Relaxed point defects in BiCa4Br5 (Cmmm)

Each is one defect in a periodic cell, named by the atoms that it adds and removes. Nearby atoms may have rearranged, and its site needn't be the most stable one. Unless it was free, the lattice is the bulk crystal's, which may come from another functional.

Ca in place of one Bi atom (Bi4Br25Ca21, charge +1, atomic moments summing to 0.6 μB), relaxed in r2SCAN+rVV10:
50
Lattice="-3.0395 9.0647 5.9646 3.0395 9.0647 -5.9646 -12.1579 0 -5.9646" pbc="T T T"
Ca -9.045 8.914 -9.149
Br -9.132 11.873 -9.02
Br -9.029 5.969 -8.897
Br -6.032 9.021 -8.946
Bi -9.048 8.992 -6.067
Ca -2.972 5.981 -6.022
Ca -9.098 12.051 -6.026
Br -6.05 12.097 -6.006
Br -9.102 14.996 -5.969
Ca -12.03 2.758 -5.931
Br -9.007 3.06 -5.949
Br -12.134 5.796 -5.875
Ca -9.105 5.945 -5.912
Br -5.978 5.901 -5.902
Ca -12.097 8.948 -5.899
Ca 0.277 8.915 -5.883
Ca -5.985 8.966 -5.946
Bi -2.878 9.013 -5.877
Br -12.088 12.126 -5.935
Ca -3.099 12.058 -5.815
Ca -12.144 15.083 -5.808
Br -9.047 6.013 -2.96
Ca -9.065 8.986 -3.029
Br -5.988 8.963 -2.968
Br -8.986 11.974 -3.047
Br -6.01 15.046 -2.976
Br -5.801 2.936 -2.915
Br -12.13 9.041 -2.919
Br 0.066 8.967 -2.932
Br -3.034 11.972 -2.909
Ca -6.099 17.994 -2.944
Br -2.966 5.868 -2.837
Ca -2.954 9.002 -2.834
Ca -2.864 2.933 -2.746
Ca -9.125 12.073 -0.16
Ca -9.12 5.96 -0.009
Ca -6.045 8.885 -0.047
Bi -9.097 9.029 0.003
Ca -12.18 9.052 0.016
Ca -2.864 12.066 -0.036
Br -6.045 5.899 0.074
Br -3.044 14.936 0.061
Br -3.125 3.136 0.19
Br -6.016 12.091 0.197
Ca -2.956 6.018 0.335
Bi -3.002 9.043 0.255
Br -6.085 9.05 2.975
Br -3.005 12.163 2.98
Br -3.088 6.133 3.232
Ca -2.987 9.091 3.46

Ca in place of one Bi atom (Bi4Br25Ca21, charge +3), loosely relaxed in r2SCAN+rVV10:
50
Lattice="-3.0395 9.0647 5.9646 3.0395 9.0647 -5.9646 -12.1579 0 -5.9646" pbc="T T T"
Br -9.25 5.967 -8.993
Br -6.131 8.864 -8.954
Ca -9.047 8.974 -9.048
Br -9.172 11.866 -8.943
Ca -3.152 5.864 -6.093
Bi -9.144 8.896 -6.01
Ca 0.066 9.056 -5.968
Br -6.088 12.017 -5.961
Ca -3.078 11.987 -6.016
Ca -12.056 15.012 -5.965
Br -9.182 2.938 -5.937
Br -12.146 5.792 -5.912
Br -6.093 5.837 -5.922
Bi -2.986 8.906 -5.892
Ca -6.074 8.966 -5.926
Ca -9.085 11.991 -5.869
Br -12.167 12.117 -5.943
Br -9.154 14.953 -5.89
Ca -12.134 2.828 -5.809
Ca -12.145 9.125 -5.774
Ca -9.03 5.855 -5.658
Br -6.07 2.866 -2.97
Br 0.06 8.8 -2.976
Ca -9.089 8.972 -2.961
Br -2.958 11.933 -3.023
Br -5.992 15.022 -2.967
Ca -0.009 5.84 -2.893
Br -2.894 5.914 -2.883
Br -9.207 5.966 -2.853
Br -6.082 8.898 -2.937
Ca -3.147 8.988 -2.898
Br -9.146 11.941 -2.947
Ca -6.062 18.027 -2.937
Br -12.238 9.002 -2.84
Ca -3.042 11.974 -0.181
Br -6.052 5.842 0.036
Bi -9.13 8.932 0.038
Ca -9.097 11.975 0.028
Br -2.96 2.954 0.066
Ca -9.089 5.873 0.078
Ca -6.077 8.949 0.054
Bi -3.001 8.943 0.141
Ca -12.18 8.95 0.066
Br -6.027 12.044 0.067
Br -2.983 14.941 0.106
Ca -3.122 5.884 0.207
Br -3.075 6.053 3.141
Br -5.983 8.982 3.088
Br -3.026 12.005 3.112
Ca -3.036 8.966 3.201

Ca in place of one Bi atom (Bi4Br25Ca21, charge -1), loosely relaxed in r2SCAN+rVV10:
50
Lattice="-3.0395 9.0647 5.9646 3.0395 9.0647 -5.9646 -12.1579 0 -5.9646" pbc="T T T"
Ca -9.1 8.882 -9.283
Br -9.125 11.854 -9.089
Br -6.105 9.023 -8.908
Ca -3.11 9.01 -8.902
Br -9.25 5.724 -8.764
Bi -9.148 8.991 -6.112
Ca -9.158 12.035 -6.132
Br -9.119 14.887 -5.979
Br -6.075 5.95 -5.922
Ca -3.069 5.99 -5.865
Ca -6.094 9.002 -5.95
Bi -3.026 9.032 -5.87
Ca 0.073 9.072 -5.938
Br -6.132 12.111 -5.897
Ca -3.08 12.089 -5.933
Ca -9.17 5.977 -5.778
Br -12.218 12.16 -5.775
Br -8.917 3.149 -5.715
Br -12.097 8.88 -3.092
Br -0.027 8.921 -2.972
Ca -9.091 8.957 -3.022
Br -9.42 11.978 -2.989
Br -3.045 11.997 -2.964
Br -6.074 2.951 -2.895
Br -9.149 6.011 -2.882
Br -3.118 6.034 -2.86
Br -6.122 9.073 -2.929
Br -6.164 15.087 -2.903
Ca -3.098 8.99 -2.842
Ca -12.433 11.809 -2.672
Ca -0.082 2.707 -0.09
Ca -0.043 8.82 -0.067
Ca -3.115 12.11 -0.092
Ca -12.5 8.946 0.028
Bi -9.296 9.051 -0.006
Br -6.117 12.121 -0.014
Br -3.132 15.017 -0.02
Br -3.169 3.114 0.093
Br -0.051 5.775 0.06
Br -6.163 5.946 0.094
Ca -9.199 5.988 0.119
Ca -3.056 5.982 0.148
Ca -6.174 9.004 0.079
Ca -0.069 15.235 0.125
Ca -9.057 12.095 0.169
Bi -3.086 9.058 0.25
Br -3.16 12.273 2.852
Br -6.181 9.072 3.02
Br -3.02 6.153 3.186
Ca -3.165 9.156 3.472

Ca in place of one Bi atom (Bi4Br25Ca21, charge -3), loosely relaxed in r2SCAN+rVV10:
50
Lattice="-3.0395 9.0647 5.9646 3.0395 9.0647 -5.9646 -12.1579 0 -5.9646" pbc="T T T"
Ca -9.531 7.495 -10.813
Ca -8.372 10.223 -9.036
Br -9.254 5.502 -8.768
Br -5.879 8.877 -8.843
Br -9.014 12.911 -8.506
Ca -10.957 14.736 -7.415
Bi -9.098 9.075 -6.215
Br -12.077 12.255 -6.069
Ca -9.184 5.967 -5.994
Br -6.07 5.971 -5.966
Ca -3.04 6.059 -6.023
Bi -3.018 9.123 -5.951
Ca 0.034 9.387 -5.977
Ca -3.065 12.169 -5.959
Ca -6.054 8.972 -5.913
Br -6.047 12.143 -5.922
Br -9.054 3.108 -5.687
Ca -9.083 12.076 -5.61
Br -8.863 14.902 -5.336
Br -12.055 9.001 -3.194
Br -3.231 6.123 -3.093
Ca -9.152 9.009 -3.07
Br -9.019 6.094 -3.011
Br -0.197 8.906 -2.984
Br -6.126 9.128 -2.975
Br -3.122 12.087 -2.993
Br -5.897 15.151 -2.992
Br -6.106 3.012 -2.94
Ca -3.098 9.118 -2.937
Br -9.079 11.978 -2.809
Ca 0.025 2.632 -0.318
Br -3.181 3.253 -0.159
Br -6.153 6.027 -0.229
Ca -2.997 6.108 -0.243
Ca -12.527 8.995 -0.083
Bi -9.3 9.064 -0.053
Ca -0.019 9.08 -0.124
Br -0.058 5.816 0.005
Ca -9.085 6.041 0.003
Ca -6.179 9.149 -0.008
Br -6.129 12.197 -0.042
Ca -3.007 12.232 -0.034
Br -3.166 15.12 0.039
Bi -3.091 9.14 0.142
Ca -9.17 12.119 0.112
Br -3.72 5.942 2.522
Br -3.201 12.11 2.828
Br -6.178 9.189 2.917
Ca -9.075 9.075 2.964
Ca -3.205 8.936 3.363

Ca in place of one Bi atom (Bi4Br25Ca21, charge +2, atomic moments summing to 0.3 μB), relaxed in r2SCAN+rVV10:
50
Lattice="-3.0395 9.0647 5.9646 3.0395 9.0647 -5.9646 -12.1579 0 -5.9646" pbc="T T T"
Ca -9.018 8.907 -9.073
Br -9.118 11.853 -9.011
Br -9.076 5.98 -8.909
Br -6.033 9.031 -8.934
Br -9.134 2.951 -5.961
Ca -2.97 5.99 -6.04
Bi -9.059 8.954 -6.034
Ca -9.063 12.011 -5.997
Br -6.043 12.075 -5.998
Br -9.039 14.938 -5.975
Ca -12.133 2.837 -5.89
Br -12.159 5.813 -5.864
Ca -9.121 5.904 -5.892
Br -6.001 5.877 -5.915
Ca -12.094 8.96 -5.891
Ca -6 8.959 -5.934
Bi -2.897 9.019 -5.885
Ca 0.206 9.004 -5.881
Br -12.059 12.126 -5.929
Ca -3.113 12.065 -5.817
Ca -12.01 15.061 -5.807
Br -9.057 5.992 -2.956
Ca -9.057 8.969 -3.011
Br -5.985 8.962 -2.966
Br 0.103 8.968 -2.958
Br -8.998 11.959 -3.034
Br -5.988 15.049 -2.973
Br -5.836 2.943 -2.927
Br -2.96 5.902 -2.855
Ca -2.957 9.019 -2.852
Br -12.171 9.072 -2.871
Br -3.003 11.989 -2.915
Ca -6.103 17.995 -2.945
Ca -2.928 3.002 -2.817
Ca -9.168 12.057 -0.165
Ca -6.04 8.884 -0.055
Ca -2.836 12.11 -0.053
Ca -9.077 5.938 -0.005
Bi -9.087 9.017 0.013
Br -3.103 3.129 0.142
Br -6.019 5.902 0.073
Ca -12.152 8.897 0.056
Br -2.926 15.03 0.068
Bi -2.994 9.07 0.217
Br -5.991 12.112 0.169
Ca -2.969 6.038 0.323
Br -6.061 9.108 3.004
Br -3.048 12.121 3.035
Br -3.103 6.154 3.24
Ca -2.994 9.079 3.338

Ca in place of one Bi atom (Bi4Br25Ca21, charge +4, atomic moments summing to 0.2 μB), loosely relaxed in r2SCAN+rVV10:
50
Lattice="-3.0395 9.0647 5.9646 3.0395 9.0647 -5.9646 -12.1579 0 -5.9646" pbc="T T T"
Br -9.233 6 -9.059
Br -6.166 8.867 -8.974
Ca -9.055 8.962 -8.942
Br -9.188 11.827 -8.935
Ca -3.165 5.859 -6.095
Bi -9.146 8.88 -5.959
Ca -0.049 9.068 -5.973
Br -6.099 12.014 -5.965
Ca -3.104 11.996 -6.045
Ca -12.052 14.829 -5.996
Br -9.206 2.913 -5.916
Br -6.095 5.833 -5.933
Br -12.139 5.872 -5.92
Bi -3.033 8.906 -5.915
Ca -6.09 8.965 -5.916
Br -9.178 14.961 -5.889
Ca -12.132 2.991 -5.773
Ca -9.061 11.979 -5.821
Ca -12.145 9.068 -5.741
Ca -8.998 5.834 -5.598
Br -2.944 11.928 -3.077
Br -6.07 2.869 -2.979
Br 0.091 8.808 -3.025
Br -5.993 15.025 -2.96
Ca -0.002 5.847 -2.922
Br -2.884 5.916 -2.896
Br -6.084 8.89 -2.937
Ca -9.073 8.972 -2.927
Ca -3.16 8.981 -2.934
Br -9.159 11.937 -2.925
Ca -6.065 18.028 -2.944
Br -9.241 5.966 -2.815
Br -12.273 9.01 -2.794
Ca -3.068 11.981 -0.262
Br -6.052 5.843 0.041
Ca -6.067 8.942 0.044
Ca -9.065 11.975 0.037
Br -0.013 12.021 0
Br -2.927 2.944 0.075
Ca -9.076 5.868 0.101
Ca -12.068 8.94 0.078
Bi -9.087 8.931 0.053
Bi -3.002 8.948 0.092
Br -6.013 12.044 0.079
Br -2.952 14.957 0.075
Ca -3.145 5.882 0.187
Br -3.076 6.133 3.147
Br -5.951 9.001 3.111
Ca -3.041 9.027 3.105
Br -3.01 12.006 3.18

Ca in place of one Bi atom (Bi4Br25Ca21, charge -2, atomic moments summing to 0.3 μB), relaxed in r2SCAN+rVV10:
50
Lattice="-3.0395 9.0647 5.9646 3.0395 9.0647 -5.9646 -12.1579 0 -5.9646" pbc="T T T"
Ca -9.147 9.075 -9.246
Br -9.273 6.063 -8.934
Br -6.1 9.101 -8.891
Ca -3.12 9.115 -8.909
Br -9.227 12.398 -8.784
Ca -9.161 6.027 -6.062
Bi -9.133 9.08 -6.098
Ca -6.075 9.071 -5.959
Br -9.127 3.17 -5.887
Br -6.12 6.005 -5.881
Ca -3.068 6.039 -5.914
Bi -2.993 9.095 -5.874
Ca 0.156 9.093 -5.947
Ca -3.049 12.132 -5.884
Br -6.067 12.173 -5.924
Br -12.235 5.96 -5.761
Ca -9.19 12.105 -5.827
Br -8.948 14.917 -5.69
Br -12.063 9.257 -3.139
Br -3.079 6.15 -2.952
Ca -9.111 9.165 -3.029
Br -0.082 9.216 -2.957
Br -6.153 3.039 -2.913
Br -9.448 6.14 -2.948
Br -6.127 9.064 -2.93
Br -9.13 12.104 -2.898
Br -3.14 12.103 -2.88
Br -6.104 15.17 -2.895
Ca -3.1 9.146 -2.841
Ca -12.5 6.326 -2.666
Br -3.142 3.157 -0.101
Ca -3.103 6.047 -0.061
Ca -0.041 9.308 -0.069
Ca -0.055 2.836 0.038
Br -6.141 6.004 -0.027
Ca -12.582 9.101 0.02
Bi -9.328 9.067 -0.014
Br -0.036 12.363 0.04
Ca -0.057 15.472 0.019
Ca -6.2 9.157 0.081
Ca -9.206 12.132 0.09
Br -6.163 12.179 0.076
Ca -3.06 12.194 0.14
Br -3.162 15.064 0.058
Ca -9.092 6.037 0.157
Bi -3.102 9.099 0.253
Br -3.197 5.827 2.83
Br -6.197 9.048 3.001
Br -3.061 12.124 3.073
Ca -3.125 9.07 3.489
